Relaxed structures: amorphous C75H10Si10O5 at 3.112 g/cm³

A learned potential made each cell by melting and quenching, and DFT then relaxed it at 0 K.

A cell of the glass, at a fixed density (C79H10O5Si11), relaxed in r2SCAN+rVV10:
105
Lattice="8.9596 0 0 0 8.9596 0 0 0 8.9596" pbc="T T T"
C 4.988 6.508 0.064
C 2.838 0.68 0.203
C 0.352 6.599 0.198
C 1.739 7.207 0.247
C 2.373 2.275 0.454
H 8.293 4.808 0.544
C 0.37 5.13 0.547
C 3.676 3.183 0.665
C 4.793 5.343 0.697
C 5.036 7.847 0.685
C 7.492 8.446 0.953
C 2.66 6.706 1.122
H 0.49 8.362 1.126
H 5.802 1.543 1.218
H 6.988 5.974 1.244
C 8.699 7.593 1.288
Si 8.232 1.332 1.504
C 3.116 0.074 1.591
C 3.774 7.685 1.558
C 6.12 8.364 1.636
C 1.823 2.34 1.876
C 0.889 4.986 1.94
C 5.581 0.845 2.037
C 4.044 3.142 1.965
C 2.264 5.628 1.968
C 5.221 5.165 2.13
C 6.521 5.92 2.221
C 1.844 0.006 2.333
C 1.041 1.131 2.268
C 0.827 3.502 2.257
C 4.006 0.907 2.442
C 3.22 2.22 2.668
C 8.526 3.032 2.738
C 5.074 3.789 2.733
C 6.014 7.353 2.717
C 0.041 7.289 2.762
C 4.45 7.339 2.919
C 0.002 5.76 3.054
C 2.927 5.407 3.155
C 4.343 5.893 3.217
H 2.157 7.137 3.225
C 1.428 7.903 3.216
C 7.446 5.325 3.281
C 7.515 3.83 3.489
O 7.864 0.485 3.674
C 6.146 3.179 3.708
Si 6.115 1.244 3.788
C 8.111 7.847 3.84
Si 0.26 1.569 3.924
C 6.721 7.433 4.028
C 2.915 2.455 4.082
H 1.915 2.913 4.076
Si 4.114 8.91 4.093
C 2.126 5.058 4.232
C 4.982 3.948 4.343
C 0.69 5.38 4.335
C 5.155 5.508 4.519
C 6.671 5.983 4.536
C 1.307 8.271 4.718
C 2.839 1.234 4.923
C 3.721 3.318 5.048
Si 8.842 3.714 5.031
C 1.459 0.721 5.142
C 8.927 7.731 5.105
H 2.107 7.698 5.166
C 2.716 4.43 5.438
C 0.204 6.26 5.482
C 4.385 6.28 5.564
Si 6.324 8.37 5.592
C 4.607 7.707 5.753
C 3.217 5.747 6.056
C 8.108 8.454 6.139
C 3.265 2.006 6.186
C 1.541 3.765 6.183
Si 8.198 1.494 6.279
O 7.885 4.114 6.29
Si 7.529 5.748 6.322
C 1.056 1.165 6.559
Si 5.871 1.408 6.613
C 3.787 8.474 6.633
O 5.676 2.993 6.716
C 0.918 6.15 6.82
C 2.355 6.576 6.817
C 4.072 1 6.921
C 1.872 2.454 6.888
C 1.11 4.731 7.186
O 6.175 5.489 7.216
C 2.764 7.837 7.271
C 8.555 8.224 7.535
C 8.802 6.748 7.738
C 0.817 0.192 7.77
C 6.261 0.117 7.913
Si 5.873 4.056 7.881
H 4.646 6.561 8.01
H 3.572 4.623 8.063
C 4.062 0.793 8.391
C 1.422 2.828 8.385
C 1.097 4.293 8.448
C 2.005 8.479 8.384
Si 8.305 2.424 8.469
C 7.419 8.593 8.466
H 0.512 0.858 8.584
C 5.081 8.922 8.661
O 7.08 3.507 8.838
C 4.288 4.221 8.787

A cell of the glass, at a fixed density (C83H12O5Si11), relaxed in r2SCAN+rVV10:
111
Lattice="9.0691 0 0 0 9.0691 0 0 0 9.0691" pbc="T T T"
C 8.828 3.505 0.031
Si 3.682 7.822 0.006
C 6.222 6.851 0.12
C 5.528 8.194 0.097
Si 3.351 3.898 0.153
C 7.543 0.551 0.257
C 0.844 2.758 0.464
H 4.372 5.922 0.531
C 8.758 6.023 0.645
C 6.003 4.545 0.786
C 0.764 8.577 0.846
C 7.694 7.03 0.948
C 8.486 4.538 1.028
C 5.383 5.913 0.977
C 6.667 1.525 1.064
H 4.188 1.689 1.094
C 8.256 8.565 1.114
C 1.56 0.791 1.223
C 1.371 3.329 1.594
C 7.125 4.335 1.607
Si 5.661 0.034 1.707
C 1.53 7.683 1.792
C 2.999 8.098 1.803
H 0.918 1.336 1.874
C 4.161 1.114 2.009
C 3.653 3.913 1.996
C 0.45 4.273 2.095
C 2.821 0.464 2.201
Si 0.924 6.038 2.212
C 7.452 6.755 2.44
Si 7.235 2.665 2.463
C 2.527 3.308 2.456
C 5.18 6.508 2.474
C 7.061 5.216 2.792
C 3.992 7.441 2.827
C 6.26 7.551 2.775
Si 8.454 0.112 3.047
O 8.509 1.749 2.954
C 4.666 4.097 3.093
C 0.792 8.096 3.079
Si 4.751 2.213 3.333
O 2.162 5.697 3.331
C 8.687 6.972 3.285
C 5.649 5.287 3.37
C 0.122 4.123 3.488
C 7.835 4.386 3.743
C 2.564 0.481 3.793
C 2.368 3.159 3.947
O 6.175 1.677 3.984
C 4.565 8.26 3.983
Si 2.846 6.887 4.118
C 5.979 7.896 4.222
C 1.716 8.336 4.23
C 3.888 3.516 4.31
H 0.954 1.682 4.399
C 2.033 1.751 4.443
C 1.047 3.778 4.427
C 3.866 0.236 4.549
H 6.452 8.831 4.468
H 0.888 6.042 4.731
H 8.056 2.587 4.818
C 8.208 7.17 4.755
C 6.171 5.476 4.917
C 8.486 8.693 5.012
C 7.504 4.528 5.172
C 6.688 6.899 5.164
C 0.197 6.361 5.491
O 3.496 6.479 5.53
C 0.907 8.591 5.517
C 4.469 3.855 5.577
Si 6.496 1.693 5.662
C 7.572 3.082 5.681
C 3.853 0.909 5.812
C 2.475 1.565 5.934
C 0.685 3.847 5.851
C 5.235 4.949 5.869
C 8.746 5.086 6.006
C 7.792 0.389 6.157
H 2.562 4.7 6.257
C 1.277 0.739 6.388
C 0.916 7.327 6.361
C 4.931 1.619 6.643
C 8.74 2.861 6.627
C 1.913 3.948 6.682
C 6.555 7.291 6.651
C 8.996 1.342 6.76
C 4.237 3.075 6.783
C 2.754 2.706 6.931
Si 2.683 6.936 6.857
C 7.009 8.513 7.059
C 5.317 5.245 7.247
C 8.492 5.116 7.466
O 3.329 8.321 7.516
H 1.568 4.291 7.645
H 7.5 5.534 7.666
C 6.037 6.375 7.686
C 0.907 0.73 7.838
C 8.508 3.693 7.818
C 0.462 7.382 7.754
C 4.729 4.046 7.901
C 5.675 1.312 7.965
C 6.431 0.033 8.302
H 3.613 1.495 8.435
C 2.818 2.236 8.405
C 0.315 6.051 8.374
C 0.715 8.492 8.456
Si 2.27 5.839 8.749
H 8.236 1.142 8.76
C 1.564 1.625 8.943
C 5.972 2.205 8.979
C 5.627 3.579 8.959

A cell of the glass, at a fixed density (C79H10O6Si10), relaxed in r2SCAN+rVV10:
105
Lattice="8.9327 0 0 0 8.9327 0 0 0 8.9327" pbc="T T T"
H 7.657 0.042 0.017
C 8 4.521 0.019
C 2.308 2.596 0.078
Si 2.744 8.133 0.196
H 2.027 1.605 0.431
C 1.493 5.993 0.525
C 6.617 4.125 0.572
C 8.388 2.329 0.749
Si 4.103 2.646 0.692
C 6.738 2.565 0.725
C 3.713 5.18 0.731
C 5.491 6.964 0.667
C 5.732 8.495 0.849
C 3.923 6.695 0.887
C 0.016 3.729 0.967
C 2.293 4.935 1.004
C 1.595 3.601 1.071
H 0.565 0.552 1.222
C 8.228 6.58 1.263
C 0.669 6.487 1.541
C 4.525 4.254 1.626
H 5.004 8.737 1.623
O 2.337 8.709 1.728
C 8.871 1.263 1.757
C 6.015 4.701 1.786
O 3.835 1.629 1.88
C 5.981 6.265 1.919
Si 7.152 0.247 2.041
C 6.366 1.937 2.019
H 8.703 4.073 1.959
H 5.333 1.721 2.147
C 7.34 6.61 2.283
C 3.72 6.754 2.407
C 1.76 2.914 2.486
Si 3.022 0.725 2.877
C 0.881 1.872 2.851
C 1.133 6.612 2.904
C 4.966 6.617 2.915
C 4.058 4.061 2.976
C 6.524 4.163 3.12
C 6.752 2.683 3.158
C 2.564 6.617 3.283
C 2.857 3.452 3.377
O 4.391 0.13 3.642
O 0.127 4.335 3.69
C 7.707 6.352 3.688
C 5.167 4.259 3.818
C 7.733 4.751 3.929
C 0.18 6.769 3.92
C 7.175 1.982 4.209
C 5.312 6.666 4.249
Si 6.826 0.173 4.308
C 0.978 1.406 4.316
C 2.461 1.451 4.621
C 3.056 2.817 4.644
C 2.858 6.448 4.65
C 6.629 6.755 4.653
Si 1.006 4.148 5.174
C 5.097 4.143 5.162
C 4.2 6.794 5.187
Si 0.566 8.61 5.202
Si 4.122 8.63 5.177
C 7.824 2.627 5.314
C 7.553 4.141 5.307
C 0.449 2.348 5.401
C 0.541 6.707 5.375
C 4.138 3.177 5.505
O 7.908 8.752 5.478
C 1.829 5.946 5.593
O 5.638 0.228 5.692
C 2.827 0.704 5.938
C 6.296 4.578 5.926
C 6.845 6.207 6.024
H 7.33 2.223 6.206
C 8.554 4.603 6.362
C 8.373 6.126 6.382
C 1.497 0.412 6.609
C 4.548 6.485 6.582
C 4.494 2.417 6.655
C 1 1.844 6.803
H 2.426 3.467 7.042
C 2.222 5.842 7.043
C 3.443 1.489 7.1
C 5.958 6.829 7.065
Si 6.359 8.659 7.184
C 6.363 3.961 7.259
C 3.66 5.77 7.31
C 5.595 2.674 7.387
H 3.903 8.395 7.435
C 2.236 2.49 7.488
C 7.907 3.863 7.573
C 8.803 6.601 7.797
C 1.43 8.476 7.834
C 7.956 0.144 7.889
Si 8.498 1.999 7.904
C 0.121 8.078 7.89
H 3.88 3.896 7.972
C 1.267 6.021 8.045
C 3.911 0.34 8.115
C 4.247 4.862 8.312
C 5.778 4.784 8.37
C 6.259 6.235 8.443
C 5.37 0.466 8.557
C 5.665 1.992 8.7
C 7.827 6.073 8.835

A cell of the glass, at a fixed density (C79H10O5Si11), relaxed in r2SCAN+rVV10:
105
Lattice="8.9596 0 0 0 8.9596 0 0 0 8.9596" pbc="T T T"
C 2.699 4.342 0.033
H 5.924 8.457 0.031
H 0.906 1.308 0.145
C 1.412 5.03 0.068
C 8.225 6.819 0.333
C 4.17 0.647 0.378
C 6.774 1.412 0.461
H 7.736 3.556 0.518
C 1.906 1.307 0.556
C 8.018 8.164 0.677
Si 5.96 5.584 0.77
O 2.373 7.266 0.782
C 5.309 3.894 1.009
O 4.791 6.665 1.222
C 0.859 5.219 1.307
C 7.572 3.697 1.595
C 8.628 6.037 1.551
C 4.513 1.297 1.686
Si 3.504 4.122 1.714
C 6.119 1.653 1.753
C 2.112 1.847 1.793
C 7.428 5.169 1.9
C 6.197 3.139 1.979
C 0.558 0.258 2.088
C 3.405 2.332 2.249
Si 1.984 8.097 2.164
C 8.325 8.353 2.169
C 1.475 4.454 2.288
H 5.118 8.416 2.329
C 0.855 1.575 2.478
Si 0.129 3.245 2.478
C 4.521 0.264 2.745
C 8.768 6.977 2.764
C 6.55 0.912 2.973
C 7.259 8.772 3.085
C 6.896 5.543 3.215
C 4.177 5.028 3.334
C 3.268 8.701 3.261
C 1.183 7.09 3.396
C 5.947 3.313 3.465
Si 3.936 6.887 3.626
C 7.666 6.578 3.729
C 5.364 0.89 3.831
C 3.459 2.658 3.781
C 5.731 4.767 3.824
H 6.879 3.012 3.926
Si 1.657 5.325 3.863
O 8.749 3.228 4.088
C 4.953 2.361 4.17
C 3.237 4.191 4.222
C 6.954 7.803 4.213
Si 0.657 1.855 4.371
C 5.483 7.41 4.452
O 0.036 0.411 4.677
C 2.857 0.361 4.659
C 2.477 1.896 4.659
C 5.306 8.806 4.966
Si 1.184 8.263 5.148
C 5.779 4.967 5.368
Si 0.027 5.475 5.359
C 4.081 0.222 5.648
C 5.178 6.375 5.626
C 5.279 2.55 5.673
C 3.398 4.036 5.723
C 6.619 8.659 5.686
Si 3.218 6.668 5.776
O 0.368 7.013 5.908
C 6.727 2.271 5.975
C 2.561 2.708 6.005
C 4.875 3.954 6.114
C 7.393 4.65 6.081
C 7.687 3.154 6.244
H 7.407 6.848 6.195
C 4.531 1.469 6.442
C 0.089 2.52 6.51
C 1.243 3.267 6.489
C 6.848 0.931 6.574
C 2.743 5.104 6.607
C 1.248 4.702 6.688
C 6.78 7.556 6.674
C 3.521 8.302 6.736
C 3.237 1.86 7.006
C 5.544 6.848 7.04
C 1.246 0.185 7.076
C 0.193 1.157 7.066
C 2.652 0.45 7.401
C 5.59 1.058 7.442
C 7.296 5.287 7.442
C 7.945 0.742 7.528
H 7.379 7.883 7.506
C 4.915 4.379 7.621
C 4.503 7.77 7.71
H 0.908 8.294 7.673
H 3.381 2.458 7.887
C 0.664 5.263 7.929
C 5.922 5.58 7.857
C 3.512 5.042 7.965
C 8.334 5.87 8.118
C 5.983 2.133 8.417
C 5.135 8.907 8.421
C 5.364 3.335 8.639
C 2.937 0.694 8.827
H 2.487 3.286 8.785
C 7.666 0.45 8.945
Si 3.67 6.724 8.931

A cell of the glass, at a fixed density (C84H12O6Si11), relaxed in r2SCAN+rVV10:
113
Lattice="9.1293 0 0 0 9.1293 0 0 0 9.1293" pbc="T T T"
C 2.126 0.074 0.07
H 0.432 3.604 0.128
C 7.663 2.432 0.191
C 4.465 6.138 0.216
Si 6.107 6.952 0.204
C 5.954 8.858 0.181
H 6.886 1.688 0.327
C 4.321 2.332 0.3
C 3.196 2.994 0.588
C 5.985 4.03 0.616
C 4.539 8.897 0.578
C 8.366 9.054 0.83
O 2.164 5.325 1.094
Si 0.587 5.835 1.143
H 1.779 2.198 1.232
H 7.957 2.692 1.187
C 6.989 8.99 1.186
C 5.138 2.948 1.341
O 8.601 4.742 1.438
H 2.613 7.49 1.356
C 1.65 0.111 1.503
O 6.768 6.423 1.63
C 3.775 3.612 1.825
Si 3.724 5.497 1.801
H 0.505 7.071 1.776
C 0.209 8.807 1.758
Si 7.032 4.822 1.851
C 4.178 8.668 1.894
H 8.683 2.093 2.036
H 5.71 2.32 2.004
C 1.613 1.559 2.09
C 2.704 8.308 2.077
C 6.579 8.871 2.515
H 3.634 1.298 2.602
C 0.366 2.156 2.721
C 5.138 8.863 2.856
C 2.74 1.705 3.046
C 8.946 8.36 3.027
C 3.079 3.191 3.128
C 0.565 3.526 3.24
C 1.849 4.042 3.357
C 3.102 6.344 3.369
C 2.445 7.75 3.418
C 7.594 8.496 3.406
C 7.151 3.864 3.503
C 1.94 5.425 3.582
C 8.579 4.201 3.774
C 0.799 6.152 3.812
C 6.634 2.54 3.885
C 6.175 4.828 3.949
C 0.869 7.65 3.857
C 9.035 1.581 3.978
C 4.813 4.765 3.951
C 5.253 2.407 4.145
C 4.22 3.487 4.127
C 8.784 5.506 4.185
C 7.628 1.657 4.322
C 4.639 8.984 4.266
C 2.409 0.945 4.36
C 4.189 6.058 4.395
C 3.079 8.593 4.451
C 6.547 5.985 4.596
C 0.922 1.066 4.712
C 5.428 6.809 4.66
C 7.123 8.455 4.832
C 4.752 1.244 4.924
C 7.824 6.275 4.853
C 5.66 8.092 4.856
C 0.472 7.953 5.315
C 7.169 0.722 5.356
C 3.293 1.538 5.391
C 8.122 7.511 5.567
C 3.66 6.46 5.72
C 2.884 7.73 5.744
Si 3.194 3.311 5.753
O 1.636 3.833 5.842
H 1.412 6.116 5.847
C 0.523 0.321 5.874
C 5.828 1.124 5.961
C 1.484 7.174 6.087
O 5.872 3.986 6.283
C 8.215 0.727 6.406
O 8.509 4.646 6.51
H 3.264 8.227 6.617
Si 0.311 3.316 6.659
C 2.872 1.176 6.781
C 1.504 0.618 6.946
C 4.053 6.028 6.935
C 5.383 0.218 7.022
C 8.172 2.052 7.004
C 8.002 7.506 7.123
Si 6.262 2.62 7.165
Si 5.693 5.328 7.176
C 3.224 2.652 7.461
C 4.049 0.635 7.595
C 7.791 8.968 7.552
Si 0.694 7.353 7.679
C 7.026 6.5 7.776
C 6.353 9.111 7.945
C 4.518 2.101 8.025
Si 8.101 5.019 8.045
C 1.107 0.041 8.208
C 3.489 6.383 8.206
C 8.729 1.896 8.451
C 0.797 2.974 8.457
C 2.33 3.246 8.53
H 4.34 4.19 8.518
Si 2.181 5.151 8.482
C 0.533 5.826 8.52
C 8.79 0.383 8.622
C 7.012 3.586 8.712
C 3.499 9.108 8.813
C 5.127 4.844 8.868

A cell of the glass, at a fixed density (C80H10O5Si11), relaxed in r2SCAN+rVV10:
106
Lattice="8.9861 0 0 0 8.9861 0 0 0 8.9861" pbc="T T T"
O 0.994 5.838 0.064
C 4.946 4.003 0.189
C 8.093 2.297 0.529
C 5.853 0.276 0.584
C 8.89 8.475 0.602
H 7.175 2.816 0.696
C 7.658 4.626 0.673
C 1.386 1.82 0.834
C 5.257 1.63 0.881
C 5.538 6.856 1.032
Si 0.556 4.536 1.059
O 2.489 4.034 1.243
Si 7.575 7.254 1.281
C 1.303 8.194 1.273
Si 7.678 0.748 1.418
C 0.321 2.738 1.393
C 5.259 8.254 1.472
C 1.895 0.623 1.631
H 2.999 0.603 1.558
H 2.766 5.823 1.648
C 5.299 4.42 1.664
C 6.806 4.43 1.81
H 8.294 6.165 1.809
C 4.953 5.877 2.058
C 5.022 1.975 2.265
C 3.496 6.186 2.325
H 3.377 7.261 2.268
C 1.073 7.548 2.621
O 7.516 8.312 2.598
C 4.682 3.384 2.65
Si 2.771 3.396 2.803
C 0.878 5.01 2.811
C 5.003 8.597 2.788
C 0.072 2.693 2.949
C 1.627 0.795 3.037
C 7.94 1.696 3.089
C 7.378 4.678 3.058
C 0.661 6.378 3.146
C 5.017 0.994 3.236
H 7.063 2.203 3.478
C 8.769 4.182 3.457
C 5.449 6.161 3.508
C 1.569 2.1 3.604
C 1.146 8.591 3.651
C 3.255 5.755 3.801
C 6.85 5.827 3.754
C 2.157 4.716 3.894
C 4.916 7.59 3.878
Si 8.218 0.145 4.002
C 4.859 3.768 4.084
C 4.585 5.211 4.398
C 3.359 7.115 4.418
C 0.085 6.249 4.543
C 7.657 6.632 4.48
C 5.162 1.404 4.661
C 2.016 7.877 4.691
C 0.012 4.723 4.888
H 3.483 0.267 4.997
C 4.99 2.81 5.044
C 7.264 7.889 5.079
C 5.742 8.044 5.134
C 1.468 4.53 5.36
O 8.693 1.303 5.523
Si 1.307 1.791 5.523
C 1.073 6.925 5.456
C 5.567 0.497 5.598
H 6.988 4.872 5.616
C 2.848 8.645 5.623
H 7.658 3.293 5.767
C 7.896 4.355 5.869
C 4.685 5.583 5.927
C 3.625 7.376 5.915
C 1.821 5.754 6.194
C 5.074 7.16 6.167
C 1.424 3.36 6.387
C 5.083 3.195 6.455
C 7.86 8.074 6.451
C 2.137 0.471 6.563
C 3.252 6.121 6.625
C 0.299 7.56 6.597
C 5.212 4.512 6.809
C 5.987 0.902 7.003
Si 7.946 0.896 7.056
C 8.28 4.67 7.291
C 1.25 8.414 7.403
C 5.102 2.087 7.456
C 0.329 3.557 7.544
Si 0.517 5.985 7.477
C 5.58 7.384 7.547
C 7.007 7.673 7.6
Si 3.37 1.198 7.75
C 1.898 3.501 7.827
C 8.664 2.335 8.111
C 5.996 8.771 8.071
C 5.689 4.934 8.187
C 3.524 6.2 8.234
C 0.277 0.119 8.279
H 7.532 7.064 8.321
C 7.208 4.78 8.378
C 0.811 1.451 8.517
C 2.1 2.185 8.532
C 5.088 6.394 8.538
O 3.539 8.852 8.669
Si 3.175 4.475 8.776
Si 2.415 7.654 8.758
C 5.19 2.564 8.877
